Relaxed crystal structures

BaNd5Te8 (I-4), relaxed in r2SCAN+rVV10:
{"group": "I-4", "cell": {"a": 9.645, "c": 9.593}, "sites": [["Ba", "2a", 0, 0, 0], ["Nd", "2c", 0, 0.5, 0.25], ["Nd", "8g", 0.1265, 0.2529, 0.6266], ["Te", "8g", 0.072, 0.1797, 0.3092], ["Te", "8g", 0.0797, 0.3337, 0.948]]}

Ba2Nd2Cd2H (I-4), relaxed in r2SCAN+rVV10:
{"group": "I-4", "cell": {"a": 5.695, "c": 27.551}, "sites": [["H", "2a", 0, 0, 0], ["H", "2c", 0, 0.5, 0.25], ["Nd", "8g", 0.2437, 0.2485, 0.0437], ["Cd", "8g", 0.7419, 0.2482, 0.1018], ["Ba", "8g", 0.2365, 0.2609, 0.185]]}

Ba2Nd2Mg2H (I-4), relaxed in r2SCAN+rVV10:
{"group": "I-4", "cell": {"a": 5.789, "c": 28.228}, "sites": [["H", "2a", 0, 0, 0], ["H", "2c", 0, 0.5, 0.25], ["Nd", "8g", 0.246, 0.2487, 0.0404], ["Mg", "8g", 0.7441, 0.2482, 0.102], ["Ba", "8g", 0.2379, 0.2621, 0.1887]]}

Ba4Nd4Cd4OF (I-4), relaxed in r2SCAN+rVV10:
{"group": "I-4", "cell": {"a": 5.743, "c": 27.749}, "sites": [["O", "2a", 0, 0, 0], ["F", "2c", 0, 0.5, 0.25], ["Nd", "8g", 0.2387, 0.2387, 0.0446], ["Cd", "8g", 0.74, 0.2573, 0.1055], ["Ba", "8g", 0.2347, 0.2559, 0.1864]]}

Ba4Nd4Cd4HF (I-4), relaxed in r2SCAN+rVV10:
{"group": "I-4", "cell": {"a": 5.715, "c": 27.545}, "sites": [["H", "2a", 0, 0, 0], ["F", "2c", 0, 0.5, 0.25], ["Nd", "8g", 0.2453, 0.2465, 0.0436], ["Cd", "8g", 0.7435, 0.2518, 0.1016], ["Ba", "8g", 0.2378, 0.2593, 0.1852]]}

Ba2Nd2Zn2H (I-4), relaxed in r2SCAN+rVV10:
{"group": "I-4", "cell": {"a": 5.542, "c": 26.872}, "sites": [["H", "2a", 0, 0, 0], ["H", "2c", 0, 0.5, 0.25], ["Nd", "8g", 0.2469, 0.2433, 0.047], ["Zn", "8g", 0.7451, 0.256, 0.0999], ["Ba", "8g", 0.2368, 0.2594, 0.1821]]}

Ba2Nd2Hg2H (I-4), relaxed in r2SCAN+rVV10:
{"group": "I-4", "cell": {"a": 5.647, "c": 27.329}, "sites": [["H", "2a", 0, 0, 0], ["H", "2c", 0, 0.5, 0.25], ["Nd", "8g", 0.2467, 0.2454, 0.0452], ["Hg", "8g", 0.7443, 0.2534, 0.1015], ["Ba", "8g", 0.2369, 0.26, 0.1839]]}

Ba2Nd2Cd2H (I-4), relaxed in PBEsol:
{"group": "I-4", "cell": {"a": 5.613, "c": 27.244}, "sites": [["H", "2a", 0, 0, 0], ["H", "2c", 0, 0.5, 0.25], ["Nd", "8g", 0.2513, 0.2478, 0.0427], ["Cd", "8g", 0.747, 0.2519, 0.1023], ["Ba", "8g", 0.2401, 0.2616, 0.1862]]}

Ba2Nd2Cd2H (P-4m2), relaxed in r2SCAN+rVV10:
{"group": "P-4m2", "cell": {"a": 4.012, "c": 14.054}, "sites": [["H", "1a", 0, 0, 0], ["Nd", "2g", 0, 0.5, 0.0869], ["Cd", "2g", 0, 0.5, 0.7972], ["Ba", "2g", 0, 0.5, 0.3628]]}

Ba2Nd2Cd2H (I4/mmm), relaxed in r2SCAN+rVV10:
{"group": "I4/mmm", "cell": {"a": 5.233, "c": 16.539}, "sites": [["H", "2a", 0, 0, 0], ["Nd", "4c", 0, 0.5, 0], ["Ba", "4e", 0, 0, 0.1805], ["Cd", "4e", 0, 0, 0.3891]]}
